Relaxed structures: Fm-3m Au(100) on C2/c Li3TaO4(010)

8 cells of Au(100) on 1 of Li3TaO4(010), with [010] along [100]; the film is strained by +2.5% and +0.1% in the plane and −2.4% along its normal. The learned potential PET-MAD placed the film on the substrate, for up to three pairs of terminations. DFT then relaxed up to 6 Å on each side of the interface, with the rest of the substrate held and the rest of the film rigid, and the same atoms of each slab alone.

The interface (Au48Li60O80Ta20), relaxed in r2SCAN+rVV10:
208
Lattice="8.4308 0 0 4.2121 8.2308 0 0 0 46.08" pbc="T T F"
O 8.429 0.873 7.108
O 2.108 3.236 7.116
Li 6.314 0.913 7.185
Li 2.051 1.213 7.219
Li 8.49 2.894 7.22
Li 4.226 3.198 7.182
O 4.039 5.245 7.159
Li 6.571 5.161 7.202
O 8.568 5.262 7.231
O 6.186 7.084 7.232
O 10.707 7.101 7.172
Li 8.191 7.185 7.209
O 4.18 0.962 7.366
O 6.358 3.152 7.365
Ta 10.433 5.087 7.476
Ta 4.319 7.254 7.474
Ta 4.064 1.038 9.222
Ta 6.474 3.077 9.222
O 10.518 5.102 9.326
O 4.232 7.241 9.325
O 2.189 1.086 9.386
O 6.196 1.12 9.392
O 4.341 2.996 9.39
O 8.348 3.028 9.387
Li 8.421 5.227 9.402
Li 6.33 7.115 9.403
Li 4.181 5.047 9.477
O 6.308 5.048 9.504
O 8.44 7.298 9.504
Li 10.569 7.3 9.47
Li 8.619 1.042 9.575
Li 1.916 3.071 9.571
Li 10.711 5.147 11.334
Li 4.036 7.199 11.334
Li 2.057 0.946 11.425
O 4.199 0.928 11.381
O 6.337 3.188 11.382
Li 8.481 3.171 11.426
Li 6.317 1.129 11.476
Li 4.22 2.987 11.476
O 4.299 5.197 11.498
O 8.304 5.24 11.484
O 6.445 7.107 11.484
O 10.45 7.149 11.498
O 8.417 0.978 11.582
O 2.119 3.137 11.582
Ta 6.177 5.141 11.637
Ta 8.572 7.205 11.637
Ta 8.287 1.025 13.463
Ta 2.25 3.09 13.463
O 6.308 5.094 13.517
O 8.441 7.253 13.517
O 1.982 1.124 13.615
O 6.409 1.081 13.601
O 4.128 3.034 13.601
O 8.555 2.991 13.615
Li 4.208 5.244 13.623
Li 10.541 7.102 13.623
Li 8.371 5.061 13.672
O 10.521 5.051 13.735
O 4.228 7.295 13.735
Li 6.378 7.286 13.672
Li 4.389 1.033 13.794
Li 6.147 3.082 13.794
Li 6.496 5.149 15.535
Li 8.253 7.198 15.535
O 8.415 0.935 15.594
O 2.122 3.18 15.594
Li 6.265 0.945 15.656
Li 2.102 1.129 15.705
Li 8.435 2.987 15.705
Li 4.272 3.17 15.656
O 4.088 5.24 15.714
O 8.515 5.197 15.727
O 6.234 7.149 15.727
O 10.661 7.107 15.714
O 4.202 0.978 15.811
O 6.335 3.137 15.811
Ta 10.393 5.141 15.866
Ta 4.356 7.205 15.866
Ta 4.071 1.025 17.692
Ta 6.466 3.09 17.692
O 10.524 5.094 17.747
O 4.225 7.253 17.747
O 2.193 1.081 17.831
O 6.198 1.124 17.844
O 4.339 2.991 17.844
O 8.344 3.034 17.831
Li 4.156 5.061 17.902
Li 8.423 5.244 17.852
Li 6.326 7.102 17.852
Li 10.593 7.286 17.902
Li 8.605 1.033 18.023
Li 1.932 3.082 18.023
O 6.306 5.051 17.964
O 8.443 7.295 17.964
O 4.2 0.935 19.823
O 6.337 3.18 19.823
Li 10.711 5.149 19.764
Li 4.038 7.198 19.764
Li 2.05 0.945 19.885
Li 6.317 1.129 19.935
Li 4.22 2.987 19.935
Li 8.487 3.17 19.885
O 8.304 5.24 19.943
O 6.445 7.107 19.943
O 8.417 0.978 20.041
O 2.119 3.137 20.041
O 4.299 5.197 19.956
O 10.45 7.149 19.956
Ta 6.177 5.141 20.095
Ta 8.572 7.205 20.095
Ta 8.289 1.021 21.919
Ta 2.246 3.095 21.918
O 6.308 5.082 21.971
O 8.439 7.265 21.971
O 1.982 1.127 22.072
O 6.412 1.087 22.06
O 4.124 3.031 22.062
O 8.554 2.99 22.071
Li 8.373 5.051 22.123
Li 4.202 5.231 22.075
Li 10.55 7.111 22.073
Li 6.375 7.296 22.121
Li 4.388 1.038 22.22
Li 6.149 3.079 22.219
O 10.519 5.05 22.177
O 4.229 7.297 22.177
O 8.42 0.927 24.048
Li 6.508 5.158 23.994
Li 8.24 7.189 23.991
Li 6.298 0.924 24.113
O 2.115 3.19 24.05
Li 4.238 3.193 24.115
Li 2.09 1.122 24.159
Li 8.446 2.992 24.159
O 4.085 5.237 24.155
O 8.509 5.201 24.163
O 6.238 7.147 24.163
O 10.663 7.111 24.155
O 4.189 0.991 24.263
O 6.348 3.124 24.263
Ta 10.381 5.158 24.321
Ta 4.367 7.189 24.321
Ta 4.101 0.968 26.107
Ta 6.435 3.148 26.107
O 10.505 5.094 26.187
O 4.243 7.254 26.187
O 2.226 1.132 26.281
O 6.158 1.121 26.312
O 4.377 2.996 26.31
O 8.31 2.984 26.281
Li 8.66 1.027 26.431
Li 1.88 3.089 26.422
O 6.32 5.021 26.385
Li 4.17 5.065 26.441
Li 8.399 5.327 26.37
Li 6.348 7.021 26.371
O 8.428 7.327 26.388
Li 10.58 7.281 26.441
Au 2.107 1.02 28.983
Au 6.339 1.042 28.993
Au 4.206 3.062 28.992
Au 8.436 3.085 28.982
Au 6.31 5.131 28.971
Au 10.55 5.136 28.972
Au 4.206 7.201 28.973
Au 8.444 7.204 28.97
Au 8.428 5.149 30.946
Au 6.327 7.188 30.946
Au 4.218 1.016 30.972
Au 8.436 1.022 30.961
Au 2.106 3.085 30.96
Au 6.325 3.09 30.972
Au 4.219 5.14 30.954
Au 10.536 7.197 30.955
Au 2.107 1.019 32.98
Au 6.328 1.024 32.983
Au 4.213 3.083 32.983
Au 8.435 3.088 32.98
Au 6.323 5.143 32.984
Au 10.539 5.143 32.977
Au 4.215 7.195 32.977
Au 8.43 7.194 32.984
Au 4.217 1.024 35.01
Au 8.432 1.024 35.01
Au 2.108 3.081 35.01
Au 6.324 3.081 35.01
Au 4.215 5.139 35.01
Au 8.431 5.139 35.01
Au 6.322 7.197 35.01
Au 10.538 7.197 35.01
Au 2.104 1.018 37.033
Au 6.32 1.018 37.033
Au 4.211 3.075 37.033
Au 8.427 3.075 37.033
Au 6.318 5.133 37.033
Au 10.534 5.133 37.033
Au 4.21 7.191 37.033
Au 8.425 7.191 37.033
Au 4.213 1.018 39.018
Au 8.429 1.018 39.018
Au 2.105 3.075 39.018
Au 6.32 3.075 39.018
Au 4.212 5.133 39.018
Au 8.427 5.133 39.018
Au 6.319 7.191 39.018
Au 10.534 7.191 39.018

The strained slab of Fm-3m Au(100) alone (Au48), relaxed in r2SCAN+rVV10:
48
Lattice="8.4308 0 0 4.2121 8.2308 0 0 0 23.04" pbc="T T F"
Au 2.117 1.024 6.517
Au 6.333 1.025 6.516
Au 4.224 3.08 6.517
Au 8.439 3.081 6.517
Au 6.331 5.139 6.517
Au 10.545 5.139 6.517
Au 4.222 7.197 6.517
Au 8.437 7.199 6.517
Au 4.223 1.024 8.492
Au 8.438 1.024 8.491
Au 2.114 3.081 8.491
Au 6.329 3.082 8.491
Au 4.221 5.139 8.49
Au 8.436 5.139 8.49
Au 6.327 7.197 8.491
Au 10.543 7.197 8.49
Au 2.112 1.024 10.501
Au 6.327 1.024 10.501
Au 4.219 3.083 10.5
Au 8.435 3.082 10.5
Au 6.326 5.14 10.5
Au 10.542 5.139 10.5
Au 4.217 7.197 10.5
Au 8.433 7.197 10.5
Au 4.218 1.024 12.525
Au 8.434 1.024 12.525
Au 2.11 3.081 12.525
Au 6.325 3.081 12.525
Au 4.217 5.139 12.525
Au 8.432 5.139 12.525
Au 6.324 7.197 12.525
Au 10.539 7.197 12.525
Au 2.106 1.017 14.548
Au 6.321 1.017 14.548
Au 4.213 3.075 14.548
Au 8.428 3.075 14.548
Au 6.32 5.133 14.548
Au 10.535 5.133 14.548
Au 4.211 7.191 14.548
Au 8.426 7.191 14.548
Au 4.215 1.018 16.533
Au 8.43 1.018 16.533
Au 2.106 3.075 16.533
Au 6.322 3.075 16.533
Au 4.213 5.133 16.533
Au 8.428 5.133 16.533
Au 6.32 7.191 16.533
Au 10.535 7.191 16.533
